Relaxed surfaces of Si3N4 (Pmn21)

Miller indices refer to the conventional cell with roughly a = 5.9 Å, b = 5.1 Å, c = 4.8 Å. A slab's termination, or an adsorbate's site, needn't be the most stable one. Unless it was free, the lattice is the bulk crystal's, which may come from another functional.

A (111) slab (32 N and 24 Si atoms), relaxed in r2SCAN with the first 22 atoms held:
56
Lattice="6.9988 0 0 3.2801 6.8726 0 0 0 25.3248" pbc="T T F"
Si 7.991 3.739 10.657
N 1.982 0.248 10.751
N 6.163 0.145 10.925
Si 5.747 1.866 10.907
N 6.878 4.944 11.205
Si 2.891 1.57 11.434
Si 3.916 6.563 11.695
N 1.977 3.022 11.873
N 4.125 4.87 11.976
N 5.721 2.682 12.449
Si 5.747 4.426 12.418
N 3.598 0.902 12.876
Si 2.891 4.107 12.931
N 0.845 0.264 13.313
Si 4.711 1.964 13.665
N 8.98 5.345 13.759
Si 2.467 0.091 13.915
N 6.163 5.243 13.933
N 3.598 3.169 14.213
Si 9.89 6.668 14.442
Si 7.634 4.788 14.703
N 5.695 1.247 14.881
N 3.123 4.458 6.872
N 7.439 3.162 7.366
N 5.058 2.153 7.756
Si 2.046 3.635 7.812
Si 3.981 5.428 7.82
Si 5.965 3.426 8.129
N 2.309 1.935 8.284
N 0.052 0.019 8.354
Si 7.628 1.66 8.365
Si 3.894 1.525 8.712
N 5.374 4.968 8.674
N 7.421 6.7 8.959
N 8.945 4.53 9.406
Si 9.003 6.265 9.401
N 6.932 2.575 9.831
Si 6.224 5.93 9.901
N 4.143 2.036 10.371
N 7.856 3.098 14.993
Si 2.469 2.637 15.429
N 2.418 0.896 15.496
Si 6.647 2.312 15.944
N 3.543 6.022 15.876
N 7.826 5.389 16.299
N 5.733 3.588 16.72
Si 1.381 0.159 16.761
N 2.878 3.481 16.953
Si 9.445 5.233 17.003
Si 6.396 5.104 17.137
N 7.265 1.409 17.286
Si 4.366 2.975 17.576
N 5.471 6.152 17.911
Si 5.967 0.73 18.249
N 4.682 1.727 18.544
N 9.335 5.995 18.474

A (010) slab (24 N and 18 Si atoms), relaxed in r2SCAN:
42
Lattice="4.7913 0 0 0 5.919 0 0 0 27.4163" pbc="T T F"
N 2.742 2.96 6.848
N 3.052 0 7.08
Si 4.708 0 7.239
Si 2.412 1.593 7.693
Si 2.412 4.326 7.693
N 0.667 1.339 7.86
N 0.667 4.58 7.86
N 3.059 1.619 9.366
N 3.059 4.3 9.366
Si 4.775 1.486 9.483
Si 4.775 4.433 9.483
N 0.688 2.96 10.067
Si 2.421 2.96 10.257
N 0.379 0 10.363
N 2.775 2.96 11.95
Si 0.027 0 12.049
N 3.098 0 12.27
N 0.687 1.316 12.949
Si 2.415 1.488 12.868
Si 2.415 4.431 12.868
N 0.687 4.603 12.949
Si 0.019 1.471 14.548
N 3.083 1.643 14.467
N 3.083 4.276 14.467
Si 0.019 4.448 14.548
N 0.702 2.96 15.147
Si 2.422 2.96 15.367
N 0.379 0 15.466
N 2.775 2.96 17.054
Si 0.025 0 17.16
N 3.084 0 17.349
Si 2.38 1.474 17.933
Si 2.38 4.445 17.933
N 0.663 1.341 18.05
N 0.663 4.578 18.05
N 3.063 1.62 19.556
N 3.063 4.299 19.556
Si 0.017 1.367 19.724
Si 0.017 4.552 19.724
Si 2.312 2.96 20.178
N 0.656 2.96 20.337
N 0.347 0 20.568

A (110) slab (24 N and 18 Si atoms), relaxed in r2SCAN:
42
Lattice="4.7913 0 0 0 7.8141 0 0 0 24.599" pbc="T T F"
N 0.593 7.295 6.996
N 3.068 5.586 7.127
Si 4.633 5.902 7.352
N 0.682 2.197 7.928
Si 0.076 0.544 8.108
Si 2.317 2.143 8.241
N 3.142 0.716 8.406
N 0.683 4.843 8.454
Si 2.39 5.095 8.536
N 3.077 3.478 8.82
Si 0.002 3.389 9.023
N 0.712 0.26 9.719
Si 2.405 7.745 9.798
N 2.717 6.052 9.998
N 0.338 2.848 10.678
Si 4.788 1.129 11.011
N 3.064 0.916 11.088
Si 2.366 5.551 11.645
N 0.637 5.52 11.834
Si 4.779 3.93 11.975
N 3.055 4.025 12.148
N 0.66 0.394 12.451
Si 2.383 0.489 12.624
N 3.033 6.714 12.765
Si 4.761 6.682 12.954
N 0.669 3.503 13.511
Si 2.393 3.291 13.588
N 2.734 1.571 13.921
N 0.322 6.182 14.601
Si 0.009 4.489 14.801
N 3.107 4.159 14.879
Si 2.397 1.03 15.576
N 0.681 0.941 15.779
Si 4.786 7.139 16.063
N 3.078 7.391 16.145
N 0.746 3.703 16.193
Si 4.713 2.276 16.358
Si 2.472 3.875 16.491
N 3.078 2.223 16.671
Si 2.237 6.331 17.247
N 0.672 6.647 17.472
N 2.989 4.938 17.603

A (101) slab (24 N and 18 Si atoms), relaxed in r2SCAN with the first 14 atoms held:
42
Lattice="5.1015 0 0 0 7.6152 0 0 0 23.8465" pbc="T T F"
N 3.991 1.87 10.584
N 1.111 5.678 10.584
Si 3.385 3.456 10.988
Si 1.717 7.263 10.988
N 1.787 3.157 11.607
N 3.314 6.965 11.607
Si 4.221 0.787 11.922
Si 0.88 4.595 11.922
N 0.804 0.564 12.198
N 4.297 4.371 12.198
Si 1.717 1.938 12.842
Si 3.385 5.745 12.842
N 3.314 1.395 13.262
N 1.787 5.202 13.262
N 1.029 1.13 6.869
N 4.073 4.938 6.869
Si 1.661 2.413 7.598
Si 3.441 6.221 7.598
N 3.326 2.341 7.892
N 1.776 6.148 7.892
Si 0.905 0.016 8.085
Si 4.197 3.824 8.085
N 0.793 3.587 8.467
N 4.308 7.395 8.467
Si 3.407 1.128 9.127
Si 1.695 4.936 9.127
N 1.806 0.577 9.523
N 3.296 4.384 9.523
N 1.094 2.675 14.288
N 4.007 6.483 14.288
Si 3.393 0.432 14.707
Si 1.709 4.239 14.707
N 1.74 0.208 15.346
N 3.361 4.015 15.346
Si 0.88 1.674 15.729
Si 4.222 5.482 15.729
N 4.285 1.383 15.92
N 0.817 5.191 15.92
Si 3.199 2.64 16.326
Si 1.902 6.447 16.326
N 1.727 2.411 16.964
N 3.374 6.219 16.964
